Relaxed surfaces of PtPd2Sn3 (P63/mcm)

Miller indices refer to the conventional cell with roughly a = 7.1 Å, c = 5.5 Å. A slab's termination, or an adsorbate's site, needn't be the most stable one. Unless it was free, the lattice is the bulk crystal's, which may come from another functional.

A (11-20) slab with C added as an adsorbate (1 C, 8 Pd, 4 Pt and 12 Sn atoms), relaxed in RPBE with the first 12 atoms held:
25
Lattice="5.5966 0 0 0 12.5759 0 0 0 20.332" pbc="T T F"
Sn 1.399 1.955 6.141
Sn 1.399 6.288 6.093
Sn 1.399 10.621 6.141
Pd 0.025 4.147 7.119
Pd 2.773 4.147 7.119
Pd 0.025 8.429 7.119
Pd 2.773 8.429 7.119
Pt 2.799 0 7.487
Pt 5.596 0 7.487
Sn 4.197 6.288 7.987
Sn 4.197 2.177 8.314
Sn 4.197 10.399 8.314
Sn 1.399 4.122 9.506
Sn 1.399 8.453 9.506
Sn 1.399 0 9.858
Pt 0.019 6.288 10.366
Pt 2.779 6.288 10.366
Pd 2.817 2.196 10.736
Pd 5.578 2.196 10.736
Pd 2.817 10.38 10.736
Pd 5.578 10.38 10.736
Sn 4.197 0 11.612
C 4.197 6.288 11.808
Sn 4.197 4.104 12.238
Sn 4.197 8.472 12.238

A (11-20) slab with C added as an adsorbate (1 C, 8 Pd, 4 Pt and 12 Sn atoms), relaxed in RPBE with the first 12 atoms held:
25
Lattice="5.5966 0 0 0 12.5759 0 0 0 20.332" pbc="T T F"
Sn 1.399 1.955 6.141
Sn 1.399 6.288 6.093
Sn 1.399 10.621 6.141
Pd 0.025 4.147 7.119
Pd 2.773 4.147 7.119
Pd 0.025 8.429 7.119
Pd 2.773 8.429 7.119
Pt 2.799 0 7.487
Pt 5.596 0 7.487
Sn 4.197 6.288 7.987
Sn 4.197 2.177 8.314
Sn 4.197 10.399 8.314
Sn 1.487 8.472 9.441
Sn 1.286 4.163 9.554
Sn 1.317 12.53 9.869
Pt 2.733 6.268 10.394
Pt 5.509 6.448 10.519
Pd 2.766 2.122 10.667
Pd 5.528 2.126 10.712
Pd 2.777 10.443 10.747
Pd 5.528 10.272 10.804
C 5.407 8.295 11.179
Sn 4.169 4.312 11.642
Sn 4.198 12.54 11.697
Sn 3.429 8.208 12.302

A (11-20) slab (8 Pd, 4 Pt and 12 Sn atoms), relaxed in RPBE with the first 12 atoms held:
24
Lattice="5.5966 0 0 0 12.5759 0 0 0 20.332" pbc="T T F"
Sn 1.399 1.955 6.141
Sn 1.399 6.288 6.093
Sn 1.399 10.621 6.141
Pd 0.025 4.147 7.119
Pd 2.773 4.147 7.119
Pd 0.025 8.429 7.119
Pd 2.773 8.429 7.119
Pt 2.799 0 7.487
Pt 5.596 0 7.487
Sn 4.197 6.288 7.987
Sn 4.197 2.177 8.314
Sn 4.197 10.399 8.314
Sn 1.399 4.11 9.514
Sn 1.399 8.466 9.514
Sn 1.399 0 9.844
Pt 0.003 6.288 10.344
Pt 2.795 6.288 10.344
Pd 2.82 2.141 10.711
Pd 5.575 2.141 10.711
Pd 2.82 10.435 10.711
Pd 5.575 10.435 10.711
Sn 4.197 0 11.725
Sn 4.197 4.328 11.673
Sn 4.197 8.248 11.673

A (11-20) slab with CH3 added as an adsorbate (1 C, 3 H, 8 Pd, 4 Pt and 12 Sn atoms), relaxed in RPBE with the first 12 atoms held:
28
Lattice="5.5966 0 0 0 12.5759 0 0 0 20.332" pbc="T T F"
Sn 1.399 1.955 6.141
Sn 1.399 6.288 6.093
Sn 1.399 10.621 6.141
Pd 0.025 4.147 7.119
Pd 2.773 4.147 7.119
Pd 0.025 8.429 7.119
Pd 2.773 8.429 7.119
Pt 2.799 0 7.487
Pt 5.596 0 7.487
Sn 4.197 6.288 7.987
Sn 4.197 2.177 8.314
Sn 4.197 10.399 8.314
Sn 1.394 4.075 9.521
Sn 1.402 8.445 9.522
Sn 1.396 12.541 9.851
Pt 2.786 6.257 10.349
Pt 0.008 6.265 10.352
Pd 2.817 2.106 10.71
Pd 5.572 2.105 10.712
Pd 2.82 10.412 10.727
Pd 5.572 10.404 10.731
Sn 4.196 4.291 11.646
Sn 4.189 8.225 11.623
Sn 4.196 12.543 11.721
C 4.135 7.954 13.818
H 4.48 6.944 14.067
H 3.103 8.093 14.16
H 4.784 8.704 14.286
